Relaxed surfaces of OC51 (R3)

Miller indices refer to the conventional cell with roughly a = 9.0 Å, c = 12.4 Å. A slab's termination, or an adsorbate's site, needn't be the most stable one. Unless it was free, the lattice is the bulk crystal's, which may come from another functional.

A (0001) slab (153 C and 3 O atoms), relaxed in r2SCAN with the first 52 atoms held:
156
Lattice="9.0739 0 0 -4.537 7.8582 0 0 0 23.9798" pbc="T T F"
C 1.399 0.405 10.697
C 8.024 1.01 10.697
C 5.589 1.607 10.67
C 3.134 2.214 10.67
C 0.696 2.847 10.705
C -1.721 3.443 10.674
C 4.888 4.037 10.67
C 2.416 4.646 10.674
C -2.419 5.833 10.705
C 4.188 6.444 10.697
C 1.724 7.037 10.705
C -0.695 7.628 10.674
C 0 5.239 10.976
C 0 0 11.211
C 6.625 0.599 11.206
C 4.184 1.183 11.165
C 1.743 1.821 11.206
C -0.697 2.426 11.209
C 5.957 3.032 11.165
C 3.47 3.643 11.165
C 5.243 5.438 11.206
C 2.785 6.042 11.209
C -2.088 7.249 11.209
C 1.034 4.247 11.26
C -1.376 4.839 11.26
C 0.342 6.631 11.26
C 4.175 1.146 12.683
C 5.994 3.043 12.683
C 3.442 3.67 12.683
C 0 0 12.764
C 6.622 0.608 12.764
C 1.752 1.819 12.764
C -0.701 2.424 12.768
C 1.069 4.22 12.804
C -1.417 4.823 12.804
C 5.236 5.431 12.764
C 2.788 6.039 12.768
C 0.348 6.674 12.804
C -2.087 7.253 12.768
O 4.537 2.619 12.972
C 5.234 0.233 13.31
C 2.807 0.825 13.278
C 0.35 1.414 13.281
C 6.956 2.018 13.278
C 2.121 3.209 13.31
C -0.348 3.823 13.309
C 6.255 4.417 13.31
C 3.848 5.015 13.278
C 1.4 5.645 13.309
C -1.052 6.248 13.309
C -3.487 6.849 13.281
C 3.138 7.454 13.281
C -1.675 4.923 5.894
C -1.339 6.358 5.946
C -0.632 3.941 5.975
C 0.78 4.293 5.971
C 0.099 6.721 6.024
C 1.107 5.7 6.121
C 1.781 3.216 6.249
C 5.992 4.573 6.204
C 4.954 0.287 6.286
C 4.939 5.481 6.323
C -3.824 6.95 6.317
C -2.352 7.309 6.269
C 1.507 1.876 6.443
C 8.769 0.055 6.486
C 4.019 1.27 6.474
C 2.602 0.853 6.799
C 0.156 1.475 6.939
C -0.846 2.71 6.88
C 5.776 3.295 6.94
C 6.222 0.584 7.036
C 3.046 3.577 7.027
C 2.358 6.003 7.021
C 4.345 2.662 7.129
C 3.597 5.032 7.083
C 2.897 7.479 7.129
C 6.785 2.159 7.186
O -0.275 5.034 8.152
C -0.481 3.618 8.394
C 2.781 0.747 8.53
C 1.796 5.774 8.465
C 5.404 0.209 8.611
C 0.363 1.407 8.573
C 2.241 3.294 8.58
C 3.892 5.05 8.641
C 6.942 2.015 8.713
C 4.5 2.562 8.679
C 6.241 4.287 8.655
C -3.425 6.811 8.738
C 3.198 7.489 8.671
C -0.942 5.992 8.891
C 0.73 2.853 9.015
C -0.611 7.538 9.005
C 1.421 0.362 9.079
C 3.141 2.175 9.138
C -2.408 5.748 9.086
C 4.258 6.45 9.125
C 8.049 1.024 9.15
C 5.585 1.59 9.183
C -1.762 3.386 9.158
C 4.881 3.989 9.157
C 2.49 4.666 9.162
C 1.813 7.059 9.188
C 2.774 0.807 14.806
C 0.34 1.413 14.844
C 2.104 3.221 14.846
C -0.323 3.847 14.831
C 6.272 4.422 14.812
C 3.826 5.001 14.847
C -1.053 6.234 14.812
C -3.496 6.838 14.825
C 1.423 5.657 14.853
C 3.138 7.468 14.906
C 5.184 0.231 14.996
C 6.961 2.071 14.988
C 2.421 4.615 15.232
C 1.391 0.391 15.291
C 5.505 1.69 15.332
C 0.71 2.819 15.339
C 0.057 5.251 15.322
C -2.435 5.811 15.262
C 8.053 1.012 15.445
C -1.703 3.561 15.352
C 4.184 6.431 15.372
C 1.76 7.059 15.447
C -0.848 7.615 15.357
C 3.021 2.173 15.523
C 4.533 2.619 15.54
C 4.932 4.117 15.498
C 1.637 0.427 16.808
C -2.356 5.659 16.781
C 4.164 5.985 16.843
C 0.913 2.794 16.915
C 0.13 5.139 16.902
C 2.208 1.847 16.987
C -1.334 4.534 17.012
C 5.249 4.98 17.001
C -1.785 7.221 17.002
C 8.204 0.998 17.1
C 1.873 6.941 17.115
C 1.304 4.176 17.251
C 2.96 5.879 17.449
O 0.402 0.175 17.516
C -0.503 2.361 17.526
C 0.46 6.531 17.508
C 6.826 0.486 17.622
C -1.547 3.247 17.724
C -0.483 7.501 17.713
C 2.611 4.484 17.793
C 3.387 2.063 17.939
C 5.077 3.809 17.948
C 4.382 1.051 18.026
C 5.84 1.408 18.039
C 6.135 2.859 18.039
C 3.661 3.48 18.064
